Relaxed crystal structures

LiHgPO4 (P-421m), relaxed in r2SCAN+rVV10:
{"group": "P-42_1m", "cell": {"a": 4.599, "c": 7.982}, "sites": [["Li", "2a", 0, 0, 0], ["Hg", "2c", 0, 0.5, 0.3357], ["P", "2c", 0, 0.5, 0.7619], ["O", "4e", 0.1838, 0.6838, 0.638], ["O", "4e", 0.3068, 0.8068, 0.1275]]}

AlPO4 (R-3m), relaxed in r2SCAN+rVV10:
{"group": "R-3m", "cell": {"a": 5.326, "c": 21.695}, "sites": [["Al", "6c", 0, 0, 0.4073], ["P", "6c", 0, 0, 0.7431], ["O", "6c", 0, 0, 0.3274], ["O", "18h", 0.5111, 0.4889, 0.1001]]}

MgPO3F (R-3), relaxed in r2SCAN+rVV10:
{"group": "R-3", "cell": {"a": 4.879, "c": 20.54}, "sites": [["Mg", "6c", 0, 0, 0.333], ["P", "6c", 0, 0, 0.0775], ["F", "6c", 0, 0, 0.1524], ["O", "18f", 0.2998, -0.0011, 0.0566]]}

VO(PO4) (C2/m), relaxed in r2SCAN+rVV10:
{"group": "C2/m", "cell": {"a": 8.678, "b": 6.184, "c": 6.199, "beta": 105.39}, "sites": [["V", "4i", 0.1841, 0, 0.2205], ["P", "4i", 0.2463, 0, 0.7521], ["O", "4i", 0.3693, 0, 0.2746], ["O", "4i", 0.1221, 0, 0.8909], ["O", "4i", 0.1525, 0, 0.5043], ["O", "8j", 0.1457, 0.3004, 0.1953]]}

Ti(PO4)Cl (P4/nmm), relaxed in r2SCAN+rVV10:
{"group": "P4/nmm", "origin": 2, "cell": {"a": 6.178, "c": 5.286}, "sites": [["Ti", "2c", 0.25, 0.25, 0.2405], ["P", "2a", 0.75, 0.25, 0], ["O", "8i", 0.25, 0.5504, 0.1711], ["Cl", "2c", 0.25, 0.25, 0.6593]]}
